Relaxed structures from a DFT study of interstitial H at the intrinsic stacking fault on (111) in Ge (Fd-3m)

They can include metastable forms, forms that only their symmetry keeps from distorting, and reference structures, such as a clean host or a free molecule. Many lattices were held, and may come from another functional. Learned potentials proposed many of the starting structures, and made any amorphous part.

A periodic cell with the fault and a point defect at one site (192 Ge and 1 H atoms, charge +1), relaxed in r2SCAN:
193
Lattice="12.0491 -6.9566 0 0 13.9131 0 0 0 26.2725" pbc="T T T"
Ge 4.026 -0.001 -0.002
Ge 9.973 3.416 0.001
Ge 2.075 10.369 0
Ge 0.002 0.407 0.129
Ge 6.024 -3.466 2.447
Ge 8.032 0.011 2.449
Ge 6.025 3.49 2.446
Ge -0.001 6.958 2.446
Ge 4.017 6.968 2.449
Ge 10.033 -3.461 2.454
Ge 0 0.036 2.542
Ge 4.025 0.015 2.453
Ge 2.016 3.497 2.454
Ge 10.047 3.479 2.459
Ge 8.024 6.97 2.453
Ge 2.001 10.436 2.458
Ge 8.03 -4.625 3.271
Ge 2.026 -1.153 3.27
Ge 6.029 -1.15 3.272
Ge 10.038 -1.145 3.273
Ge 4.02 2.332 3.272
Ge 8.029 2.33 3.271
Ge 0 2.371 3.304
Ge 2.011 5.812 3.273
Ge 6.021 5.806 3.271
Ge 10.024 5.803 3.269
Ge 0.001 9.272 3.274
Ge 4.021 9.286 3.27
Ge 8.031 -4.629 5.73
Ge 2.008 -1.155 5.731
Ge 6.025 -1.151 5.73
Ge 10.039 -1.15 5.732
Ge 4.017 2.328 5.73
Ge 8.032 2.327 5.73
Ge 2.009 5.808 5.732
Ge 6.024 5.805 5.73
Ge 10.041 5.802 5.731
Ge 0 9.28 5.733
Ge 4.016 9.284 5.73
Ge 0 2.341 5.756
Ge 10.039 -5.79 6.546
Ge 4.019 -2.311 6.547
Ge 8.033 -2.311 6.547
Ge 2.011 1.167 6.546
Ge 6.025 1.167 6.546
Ge 10.039 1.168 6.548
Ge 4.017 4.646 6.547
Ge 8.031 4.645 6.547
Ge 2.011 8.125 6.548
Ge 6.025 8.123 6.546
Ge 0 11.599 6.546
Ge 0 4.659 6.558
Ge 10.04 -5.794 9.002
Ge 4.016 -2.314 9.003
Ge 8.032 -2.315 9.002
Ge 2.009 1.163 9.002
Ge 6.025 1.164 9.002
Ge 10.04 1.165 9.004
Ge 0 4.647 9.011
Ge 4.017 4.643 9.003
Ge 8.033 4.642 9.003
Ge 2.008 8.122 9.004
Ge 6.024 8.121 9.002
Ge 0 11.599 9.003
Ge 6.025 -3.474 9.822
Ge 10.041 -3.474 9.821
Ge 0.001 0.005 9.821
Ge 4.018 0.005 9.822
Ge 8.033 0.004 9.822
Ge 2.01 3.483 9.821
Ge 6.025 3.483 9.821
Ge 10.041 3.483 9.822
Ge 0 6.965 9.827
Ge 4.017 6.961 9.822
Ge 8.032 6.961 9.822
Ge 2.009 10.44 9.822
Ge 6.026 -3.477 12.297
Ge 10.042 -3.477 12.295
Ge 0.002 0.002 12.296
Ge 4.019 0.002 12.297
Ge 8.035 0.001 12.297
Ge 2.011 3.479 12.295
Ge 6.027 3.48 12.296
Ge 10.043 3.481 12.297
Ge 0.002 6.96 12.301
Ge 4.018 6.959 12.297
Ge 8.034 6.959 12.297
Ge 2.009 10.438 12.297
Ge 10.041 -5.796 13.119
Ge 4.017 -2.317 13.119
Ge 8.033 -2.318 13.119
Ge 2.009 1.16 13.119
Ge 6.026 1.16 13.119
Ge 10.04 1.162 13.12
Ge 0.001 4.637 13.115
Ge 4.017 4.639 13.119
Ge 8.033 4.639 13.119
Ge 2.01 8.118 13.121
Ge 6.025 8.117 13.12
Ge 0.001 11.596 13.12
Ge 10.042 -5.799 15.594
Ge 4.019 -2.32 15.594
Ge 8.034 -2.32 15.594
Ge 2.011 1.158 15.594
Ge 6.026 1.158 15.594
Ge 10.042 1.159 15.595
Ge 0.002 4.632 15.589
Ge 4.018 4.637 15.594
Ge 8.034 4.636 15.594
Ge 2.011 8.116 15.595
Ge 6.026 8.115 15.594
Ge 0.002 11.593 15.596
Ge 6.028 -3.48 16.414
Ge 10.043 -3.48 16.412
Ge 0.003 0 16.414
Ge 4.019 -0.001 16.413
Ge 8.035 -0.001 16.413
Ge 2.011 3.477 16.412
Ge 6.027 3.477 16.414
Ge 10.043 3.479 16.414
Ge 0.002 6.951 16.404
Ge 4.019 6.956 16.414
Ge 8.035 6.955 16.413
Ge 2.012 10.435 16.414
Ge 10.04 -3.482 18.868
Ge 0.001 -0.002 18.871
Ge 4.02 -0.003 18.869
Ge 8.033 -0.004 18.869
Ge 2.011 3.474 18.867
Ge 6.025 3.475 18.87
Ge 10.04 3.474 18.87
Ge 0.001 6.939 18.857
Ge 4.018 6.953 18.869
Ge 8.032 6.953 18.869
Ge 2.012 10.431 18.871
Ge 6.026 10.432 18.87
Ge 2.01 -1.16 19.686
Ge 6.027 -1.163 19.687
Ge 10.041 -1.165 19.684
Ge 0.001 2.318 19.683
Ge 4.018 2.315 19.686
Ge 8.032 2.315 19.686
Ge 2.011 5.791 19.684
Ge 6.025 5.794 19.687
Ge 10.042 5.796 19.685
Ge 0.002 9.257 19.659
Ge 4.02 9.271 19.687
Ge 8.034 9.271 19.686
Ge 2.026 -1.162 22.148
Ge 6.029 -1.163 22.145
Ge 10.038 -1.17 22.143
Ge 0.001 2.327 22.142
Ge 4.02 2.313 22.146
Ge 8.03 2.311 22.145
Ge 2.012 5.787 22.142
Ge 6.021 5.794 22.145
Ge 10.024 5.795 22.146
Ge 0 9.227 22.112
Ge 4.021 9.268 22.145
Ge 8.03 9.27 22.146
Ge 0.001 11.562 22.874
Ge 10.049 -5.794 22.957
Ge 8.033 -2.325 22.968
Ge 10.034 1.147 22.962
Ge 2.002 1.163 22.958
Ge 6.025 1.153 22.97
Ge 0.001 4.641 22.969
Ge 4.019 4.632 22.968
Ge 8.025 4.629 22.964
Ge 2.018 8.103 22.962
Ge 6.027 8.109 22.97
Ge 4.027 11.585 22.964
Ge -0.001 11.192 25.287
Ge 9.975 -5.73 25.415
Ge 4.024 -2.312 25.419
Ge 8.011 -2.307 25.426
Ge 10.023 1.114 25.422
Ge 2.076 1.23 25.416
Ge 6.023 1.164 25.428
Ge -0.001 4.645 25.427
Ge 8.023 4.644 25.419
Ge 4.039 4.65 25.426
Ge 2.026 8.067 25.422
Ge 6.027 8.122 25.428
H 0.021 12.758 25.838
Ge 6.023 -3.477 26.261
Ge 10.024 -3.428 26.266
Ge 8.011 -0.007 26.263
Ge 2.026 3.532 26.266
Ge 6.026 3.478 26.261
Ge 4.04 6.949 26.263
Ge 0 6.954 26.261
Ge 8.024 6.955 26.27

A periodic cell with the fault and a point defect at one site (192 Ge and 1 H atoms, charge +1), relaxed in r2SCAN:
193
Lattice="12.0491 -6.9566 0 0 13.9131 0 0 0 26.2725" pbc="T T T"
H 0.03 0 1.211
Ge 6.02 -3.475 2.44
Ge 10.024 -3.475 2.442
Ge 4.026 0.014 2.442
Ge 8.033 0.001 2.441
Ge 2.025 3.481 2.442
Ge 6.029 3.482 2.44
Ge 10.048 3.464 2.442
Ge 0 6.952 2.44
Ge 4.016 6.958 2.441
Ge 8.022 6.971 2.442
Ge 2.001 10.421 2.443
Ge 0.002 0.002 2.873
Ge 8.024 -4.632 3.275
Ge 2.078 -1.198 3.328
Ge 6.028 -1.159 3.266
Ge 10.041 -1.155 3.266
Ge 4.026 2.325 3.275
Ge 8.031 2.319 3.266
Ge 0.001 2.401 3.326
Ge 2.01 5.801 3.266
Ge 6.022 5.797 3.266
Ge 9.974 5.76 3.324
Ge 0.001 9.266 3.275
Ge 4.019 9.275 3.266
Ge 8.028 -4.635 5.733
Ge 6.025 -1.158 5.727
Ge 10.039 -1.158 5.727
Ge 4.02 2.322 5.733
Ge 8.032 2.318 5.727
Ge 2.009 5.798 5.727
Ge 6.023 5.799 5.727
Ge -0.001 9.271 5.733
Ge 4.015 9.274 5.728
Ge 2.025 -1.169 5.783
Ge -0.001 2.34 5.782
Ge 10.024 5.788 5.78
Ge 8.032 -2.315 6.548
Ge 6.026 1.159 6.548
Ge 10.039 1.159 6.548
Ge 4.016 4.641 6.548
Ge 2.01 8.116 6.548
Ge 6.022 8.116 6.548
Ge 10.033 -5.792 6.56
Ge 4.036 -2.33 6.571
Ge 2.016 1.165 6.561
Ge 8.013 4.628 6.569
Ge 0 4.662 6.57
Ge 0 11.586 6.561
Ge 10.036 -5.795 9.014
Ge 4.021 -2.323 9.021
Ge 8.031 -2.318 9.005
Ge 12.047 -2.31 9.021
Ge 2.009 1.162 9.015
Ge 6.024 1.159 9.004
Ge 10.038 1.16 9.005
Ge 4.015 4.639 9.005
Ge 8.024 4.634 9.02
Ge 12.047 4.636 9.015
Ge 2.007 8.116 9.005
Ge 6.022 8.116 9.004
Ge 6.029 -3.481 9.832
Ge 10.038 -3.474 9.828
Ge -0.001 0.001 9.827
Ge 4.018 0.001 9.828
Ge 8.031 0.001 9.825
Ge 12.048 0.008 9.831
Ge 2.008 3.483 9.828
Ge 6.017 3.476 9.831
Ge 10.038 3.477 9.828
Ge 4.015 6.958 9.825
Ge 8.028 6.957 9.828
Ge 2.009 10.433 9.828
Ge 6.027 -3.478 12.304
Ge 10.04 -3.475 12.301
Ge 0 0.003 12.301
Ge 4.017 0.003 12.301
Ge 8.033 0.002 12.299
Ge 2.009 3.482 12.302
Ge 6.022 3.479 12.304
Ge 10.041 3.479 12.302
Ge 0 6.962 12.304
Ge 4.016 6.959 12.299
Ge 8.032 6.959 12.301
Ge 2.008 10.437 12.302
Ge 10.039 -5.795 13.123
Ge 4.016 -2.317 13.12
Ge 8.032 -2.316 13.124
Ge 12.048 -2.316 13.121
Ge 2.008 1.162 13.123
Ge 6.025 1.16 13.124
Ge 10.038 1.161 13.124
Ge 4.015 4.641 13.124
Ge 8.031 4.639 13.12
Ge 12.048 4.639 13.123
Ge 2.008 8.118 13.124
Ge 6.022 8.116 13.124
Ge 10.04 -5.793 15.597
Ge 4.016 -2.315 15.593
Ge 8.033 -2.315 15.598
Ge 2.01 1.163 15.597
Ge 6.027 1.163 15.597
Ge 10.041 1.161 15.598
Ge 0 4.64 15.593
Ge 4.018 4.642 15.598
Ge 8.035 4.642 15.593
Ge 2.009 8.118 15.598
Ge 6.024 8.119 15.598
Ge 0 11.597 15.597
Ge 6.024 -3.473 16.412
Ge 10.042 -3.474 16.414
Ge 0.002 0.004 16.414
Ge 4.019 0.004 16.413
Ge 8.034 0.003 16.418
Ge 2.01 3.483 16.414
Ge 6.029 3.484 16.411
Ge 10.042 3.481 16.413
Ge 0.001 6.957 16.411
Ge 4.018 6.961 16.418
Ge 8.033 6.96 16.414
Ge 2.01 10.438 16.413
Ge 6.02 -3.472 18.865
Ge 10.04 -3.473 18.868
Ge 0.001 0.003 18.869
Ge 4.02 0.004 18.868
Ge 8.034 0.003 18.873
Ge 2.011 3.484 18.868
Ge 6.032 3.485 18.865
Ge 10.041 3.479 18.868
Ge 0.001 6.953 18.865
Ge 4.017 6.96 18.873
Ge 8.031 6.96 18.868
Ge 2.01 10.435 18.868
Ge 8.028 -4.631 19.672
Ge 2.012 -1.157 19.677
Ge 6.027 -1.155 19.688
Ge 10.042 -1.156 19.688
Ge 0.001 2.325 19.678
Ge 4.025 2.326 19.671
Ge 8.034 2.322 19.688
Ge 2.011 5.801 19.688
Ge 6.025 5.801 19.688
Ge 10.04 5.799 19.678
Ge 0.002 9.271 19.672
Ge 4.018 9.278 19.688
Ge 8.015 -4.623 22.126
Ge 2.017 -1.161 22.134
Ge 6.028 -1.155 22.147
Ge 10.04 -1.155 22.147
Ge 0.001 2.331 22.134
Ge 4.039 2.334 22.124
Ge 8.035 2.32 22.147
Ge 2.011 5.801 22.147
Ge 6.024 5.802 22.148
Ge 10.035 5.796 22.134
Ge 0.002 9.256 22.125
Ge 4.018 9.276 22.147
Ge 10.026 -5.784 22.916
Ge 2.029 1.173 22.912
Ge 0.002 11.578 22.914
Ge 4.022 -2.318 22.962
Ge 8.035 -2.314 22.968
Ge 6.028 1.162 22.968
Ge 10.042 1.162 22.968
Ge 0.002 4.645 22.963
Ge 4.018 4.643 22.968
Ge 8.031 4.639 22.963
Ge 2.012 8.119 22.968
Ge 6.026 8.118 22.968
Ge 9.974 -5.756 25.371
Ge 4.026 -2.322 25.42
Ge 8.031 -2.315 25.429
Ge 2.078 1.201 25.366
Ge 6.028 1.162 25.429
Ge 10.041 1.159 25.429
Ge 0.001 4.65 25.421
Ge 4.019 4.641 25.429
Ge 8.025 4.635 25.421
Ge 2.01 8.115 25.429
Ge 6.022 8.119 25.429
Ge 0.001 11.516 25.369
Ge 0.002 0.001 25.822
Ge 6.03 -3.479 26.255
Ge 10.049 -3.46 26.253
Ge 4.027 -0.011 26.252
Ge 8.034 0.002 26.254
Ge 2.003 3.495 26.252
Ge 6.022 3.478 26.254
Ge 10.026 3.478 26.253
Ge 8.024 6.945 26.253
Ge 0.001 6.964 26.255
Ge 4.018 6.959 26.254
Ge 2.027 10.435 26.253

A periodic cell with the fault and a point defect at one site (192 Ge and 1 H atoms, charge +1), relaxed in r2SCAN:
193
Lattice="12.0491 -6.9566 0 0 13.9131 0 0 0 26.2725" pbc="T T T"
Ge 10.021 -3.466 2.408
Ge 4.025 -0.004 2.42
Ge 8.035 0.002 2.432
Ge 12.048 0.001 2.432
Ge 2.009 3.488 2.418
Ge 6.045 3.491 2.409
Ge 10.042 3.477 2.432
Ge 4.019 6.958 2.432
Ge 8.032 6.958 2.432
Ge 12.042 6.952 2.419
Ge 2.009 10.413 2.41
Ge 6.025 10.433 2.432
Ge 12.032 -4.626 3.196
Ge 6.03 -1.161 3.248
Ge 4.035 2.33 3.197
Ge 2.009 5.802 3.248
Ge 10.038 5.795 3.248
Ge 2.009 12.735 3.201
Ge 8.033 -4.638 3.253
Ge 10.042 -1.157 3.253
Ge 8.035 2.319 3.252
Ge 6.025 5.8 3.253
Ge 0 9.276 3.253
Ge 4.019 9.276 3.253
Ge 8.031 -4.636 5.714
Ge 11.981 -4.597 5.651
Ge 6.034 -1.164 5.707
Ge 10.04 -1.158 5.714
Ge 8.036 2.321 5.713
Ge 4.086 2.359 5.653
Ge 2.009 5.808 5.706
Ge 6.028 5.799 5.714
Ge 10.033 5.793 5.706
Ge 0.001 9.273 5.714
Ge 4.017 9.273 5.714
Ge 2.009 12.675 5.658
Ge 2.01 1.161 6.106
Ge 4.035 -2.321 6.538
Ge 8.039 -2.321 6.541
Ge 6.037 1.147 6.537
Ge 10.042 1.16 6.537
Ge 8.03 4.636 6.54
Ge 12.034 4.636 6.538
Ge 0.008 4.653 6.537
Ge 4.011 4.654 6.538
Ge 2.01 8.122 6.541
Ge 6.026 8.117 6.537
Ge 10.033 8.104 6.537
H 1.993 1.197 7.767
Ge 10.032 -5.783 8.996
Ge 8.028 -2.316 8.997
Ge 12.033 -2.317 8.997
Ge 6.036 1.174 8.996
Ge 10.041 1.16 8.994
Ge 4.033 4.64 8.997
Ge 8.038 4.641 8.997
Ge 2.009 8.111 8.997
Ge 6.025 8.116 8.994
Ge 0.007 11.579 8.997
Ge 4.01 11.578 8.997
Ge 2.009 1.161 9.425
Ge 6.027 -3.48 9.825
Ge 10.034 -3.472 9.834
Ge 8.037 0.002 9.824
Ge 6.034 3.484 9.834
Ge 10.041 3.477 9.824
Ge -0.001 6.959 9.824
Ge 4.02 6.96 9.824
Ge 8.032 6.958 9.823
Ge 2.009 10.426 9.834
Ge 4.088 -0.04 9.879
Ge 2.009 3.561 9.886
Ge 11.981 6.918 9.882
Ge 6.027 -3.478 12.302
Ge 10.042 -3.476 12.31
Ge 8.036 0.001 12.301
Ge 6.027 3.481 12.309
Ge 10.041 3.479 12.301
Ge 0 6.961 12.302
Ge 4.018 6.961 12.302
Ge 8.032 6.958 12.301
Ge 2.01 10.436 12.31
Ge 4.036 -0.008 12.352
Ge 2.01 3.503 12.356
Ge 12.032 6.948 12.353
Ge 8.031 -2.317 13.13
Ge 12.036 -2.307 13.148
Ge 2.008 1.161 13.139
Ge 6.039 1.166 13.146
Ge 10.04 1.161 13.127
Ge 4.03 4.65 13.148
Ge 8.035 4.64 13.129
Ge 12.047 4.623 13.146
Ge 2.008 8.115 13.13
Ge 6.025 8.117 13.127
Ge 10.026 8.123 13.146
Ge 4.019 11.58 13.146
Ge 10.037 -5.792 15.618
Ge 8.032 -2.315 15.606
Ge 12.045 -2.313 15.619
Ge 2.009 1.161 15.615
Ge 6.03 1.164 15.618
Ge 10.042 1.162 15.603
Ge 4.023 4.643 15.619
Ge 8.036 4.641 15.606
Ge 2.009 8.116 15.606
Ge 6.026 8.118 15.604
Ge 0.001 11.591 15.618
Ge 4.018 11.591 15.618
Ge 6.029 -3.478 16.429
Ge 10.038 -3.473 16.433
Ge -0.001 0.001 16.427
Ge 4.021 0.001 16.427
Ge 8.038 0.002 16.429
Ge 2.01 3.484 16.427
Ge 6.031 3.483 16.433
Ge 10.04 3.478 16.429
Ge 0 6.963 16.429
Ge 4.019 6.963 16.429
Ge 8.031 6.959 16.429
Ge 2.01 10.433 16.432
Ge 6.026 -3.478 18.883
Ge 10.04 -3.476 18.887
Ge 0 0.002 18.882
Ge 4.016 0.002 18.882
Ge 8.034 0.001 18.883
Ge 2.008 3.48 18.882
Ge 6.026 3.481 18.887
Ge 10.04 3.479 18.883
Ge 0 6.96 18.884
Ge 4.017 6.96 18.884
Ge 8.031 6.958 18.884
Ge 2.008 10.435 18.887
Ge 8.033 -4.637 19.699
Ge 2.009 -1.158 19.697
Ge 6.025 -1.157 19.694
Ge 10.042 -1.156 19.699
Ge 0.001 2.321 19.697
Ge 4.017 2.321 19.697
Ge 8.034 2.32 19.699
Ge 2.009 5.799 19.694
Ge 6.025 5.8 19.699
Ge 10.041 5.799 19.694
Ge 0 9.278 19.699
Ge 4.018 9.278 19.699
Ge 8.032 -4.636 22.156
Ge 2.008 -1.158 22.155
Ge 6.023 -1.157 22.151
Ge 10.04 -1.157 22.156
Ge 0 2.321 22.155
Ge 4.017 2.321 22.155
Ge 8.034 2.32 22.156
Ge 2.008 5.797 22.151
Ge 6.026 5.8 22.156
Ge 10.042 5.799 22.151
Ge 0 9.276 22.156
Ge 4.017 9.276 22.156
Ge 10.041 -5.796 22.968
Ge 4.018 -2.318 22.968
Ge 8.031 -2.316 22.966
Ge 2.009 1.161 22.969
Ge 6.026 1.161 22.968
Ge 10.042 1.161 22.972
Ge 0.001 4.64 22.968
Ge 4.017 4.64 22.968
Ge 8.036 4.641 22.966
Ge 2.009 8.115 22.966
Ge 6.025 8.118 22.972
Ge 0 11.595 22.968
Ge 10.038 -5.796 25.425
Ge 4.018 -2.321 25.425
Ge 8.027 -2.314 25.421
Ge 12.048 -2.316 25.425
Ge 2.009 1.16 25.426
Ge 6.028 1.16 25.425
Ge 10.041 1.16 25.429
Ge 4.019 4.641 25.424
Ge 8.039 4.642 25.422
Ge 2.009 8.11 25.422
Ge 6.025 8.117 25.43
Ge -0.001 11.592 25.425
Ge 6.025 -3.478 26.246
Ge 10.035 -3.473 26.228
Ge -0.001 0 26.235
Ge 4.019 0 26.236
Ge 8.034 0.001 26.245
Ge 2.009 3.482 26.235
Ge 6.032 3.483 26.228
Ge 10.042 3.479 26.245
Ge 0 6.958 26.246
Ge 4.018 6.958 26.245
Ge 8.033 6.958 26.246
Ge 2.009 10.429 26.23

A periodic cell with the fault and a point defect at one site (192 Ge and 1 H atoms, charge +1), relaxed in r2SCAN:
193
Lattice="12.0491 -6.9566 0 0 13.9131 0 0 0 26.2725" pbc="T T T"
Ge 6.031 -3.475 2.433
Ge 10.046 -3.473 2.432
Ge 0.005 0.003 2.434
Ge 4.024 0.001 2.433
Ge 8.039 0.004 2.432
Ge 2.013 3.484 2.434
Ge 6.042 3.489 2.421
Ge 10.048 3.481 2.431
Ge 0.006 6.96 2.433
Ge 4.023 6.96 2.432
Ge 8.039 6.962 2.431
Ge 2.015 10.436 2.432
Ge 8.04 -4.633 3.249
Ge 2.013 -1.157 3.249
Ge 10.047 -1.155 3.249
Ge 0.005 2.322 3.25
Ge 4.035 2.33 3.225
Ge 8.042 2.323 3.248
Ge 6.033 5.804 3.248
Ge 10.046 5.8 3.247
Ge 0.007 9.28 3.249
Ge 4.024 9.279 3.249
Ge 6.033 -1.157 3.251
Ge 2.015 5.803 3.25
Ge 8.04 -4.628 5.708
Ge 12.047 -4.619 5.712
Ge 6.038 -1.156 5.709
Ge 10.046 -1.151 5.708
Ge 4.062 2.346 5.678
Ge 8.048 2.324 5.707
Ge 2.017 5.808 5.709
Ge 6.037 5.808 5.706
Ge 10.038 5.796 5.706
Ge 0.011 9.278 5.708
Ge 4.026 9.276 5.708
Ge 2.023 12.743 5.711
Ge 2.041 1.179 6.443
Ge 10.046 -5.801 6.52
Ge 4.034 -2.319 6.527
Ge 8.045 -2.314 6.535
Ge 6.045 1.162 6.525
Ge 10.052 1.165 6.532
Ge 8.035 4.64 6.534
Ge 0.008 4.654 6.527
Ge 4.029 4.656 6.525
Ge 2.018 8.124 6.534
Ge 6.035 8.124 6.531
Ge -0.001 11.601 6.52
Ge 2.369 1.371 8.855
Ge 8.035 -2.319 8.991
Ge 12.041 -2.31 8.981
Ge 10.047 1.139 8.988
Ge 6.079 1.172 8.983
Ge 12.03 4.55 8.975
Ge 8.032 4.638 8.991
Ge 4.056 4.684 8.982
Ge 2.007 8.119 8.991
Ge 6.007 8.135 8.987
Ge 9.95 8.144 8.976
Ge 4.019 11.583 8.98
H 0.994 0.605 9.409
Ge 6.03 -3.471 9.827
Ge 10.043 -3.468 9.838
Ge 4.113 -0.026 9.837
Ge 8.056 -0.01 9.827
Ge 10.013 3.442 9.831
Ge 6.033 3.484 9.827
Ge 2.036 3.58 9.836
Ge 0.006 6.959 9.826
Ge 4.018 6.986 9.827
Ge 7.983 6.952 9.831
Ge 2.017 10.432 9.838
Ge 11.704 6.76 9.961
Ge 10.038 -3.477 12.311
Ge 4.021 -0.002 12.308
Ge 8.028 -0.005 12.302
Ge 12.044 0.003 12.301
Ge 2.009 3.486 12.307
Ge 6.024 3.48 12.301
Ge 10.03 3.467 12.307
Ge 4.008 6.957 12.302
Ge 8.015 6.955 12.307
Ge 2.007 10.434 12.311
Ge 6.023 10.431 12.301
Ge 12.009 6.935 12.391
Ge 8.026 -2.321 13.133
Ge 12.044 -2.315 13.129
Ge 2.004 1.159 13.106
Ge 6.025 1.164 13.132
Ge 10.031 1.151 13.134
Ge 4.019 4.638 13.132
Ge 8.028 4.636 13.134
Ge 2.001 8.113 13.132
Ge 6.011 8.114 13.134
Ge 4.016 11.59 13.13
Ge 12.038 4.602 13.159
Ge 10.003 8.125 13.158
Ge 8.026 -2.321 15.608
Ge 12.045 -2.32 15.606
Ge 1.997 1.155 15.594
Ge 6.02 1.159 15.607
Ge 10.034 1.154 15.608
Ge 4.013 4.636 15.607
Ge 8.028 4.636 15.61
Ge 12.041 4.624 15.628
Ge 2.001 8.113 15.608
Ge 6.015 8.114 15.609
Ge 10.024 8.118 15.628
Ge 4.012 11.593 15.606
Ge 10.036 -3.474 16.433
Ge 4.01 0 16.42
Ge 8.027 -0.003 16.428
Ge 12.044 -0.002 16.428
Ge 2.004 3.475 16.42
Ge 6.02 3.477 16.429
Ge 10.03 3.47 16.436
Ge 4.01 6.955 16.428
Ge 8.02 6.953 16.436
Ge 12.04 6.953 16.424
Ge 2.009 10.43 16.433
Ge 6.02 10.433 16.428
Ge 10.037 -3.478 18.888
Ge 4.01 0 18.879
Ge 8.027 -0.002 18.884
Ge 12.044 -0.002 18.884
Ge 2.004 3.474 18.879
Ge 6.02 3.477 18.885
Ge 10.034 3.475 18.89
Ge 4.011 6.955 18.884
Ge 8.025 6.954 18.89
Ge 12.045 6.956 18.882
Ge 2.006 10.433 18.888
Ge 6.019 10.433 18.884
Ge 12.046 -4.638 19.698
Ge 6.019 -1.16 19.696
Ge 10.036 -1.159 19.701
Ge 4.012 2.318 19.698
Ge 8.027 2.316 19.702
Ge 12.046 2.317 19.7
Ge 2.004 5.795 19.696
Ge 6.018 5.795 19.702
Ge 10.037 5.796 19.697
Ge 4.014 9.273 19.702
Ge 8.029 9.275 19.7
Ge 2.005 12.753 19.698
Ge 8.031 -4.638 22.158
Ge 2.007 -1.159 22.157
Ge 6.022 -1.159 22.156
Ge 10.039 -1.159 22.159
Ge -0.001 2.319 22.157
Ge 4.015 2.319 22.157
Ge 8.031 2.318 22.16
Ge 12.048 2.319 22.158
Ge 2.006 5.796 22.156
Ge 6.022 5.797 22.16
Ge 10.04 5.798 22.156
Ge 4.015 9.275 22.159
Ge 10.041 -5.796 22.972
Ge 4.016 -2.318 22.972
Ge 8.031 -2.318 22.973
Ge 2.008 1.16 22.974
Ge 6.023 1.159 22.973
Ge 10.041 1.16 22.974
Ge -0.001 4.638 22.972
Ge 4.014 4.637 22.974
Ge 8.033 4.639 22.97
Ge 2.007 8.115 22.973
Ge 6.024 8.116 22.974
Ge 0 11.595 22.972
Ge 10.044 -5.795 25.43
Ge 4.019 -2.318 25.43
Ge 8.035 -2.317 25.431
Ge 2.011 1.161 25.432
Ge 6.027 1.16 25.431
Ge 10.043 1.161 25.432
Ge 0.002 4.64 25.43
Ge 4.018 4.64 25.431
Ge 8.038 4.641 25.427
Ge 2.011 8.117 25.431
Ge 6.027 8.118 25.432
Ge 0.003 11.596 25.43
Ge 6.028 -3.476 26.247
Ge 10.045 -3.476 26.246
Ge 0.003 0.002 26.247
Ge 4.019 0.001 26.247
Ge 8.036 0.002 26.247
Ge 2.01 3.48 26.247
Ge 6.031 3.483 26.238
Ge 10.045 3.481 26.246
Ge 0.004 6.959 26.247
Ge 4.02 6.959 26.247
Ge 8.037 6.959 26.245
Ge 2.012 10.437 26.246
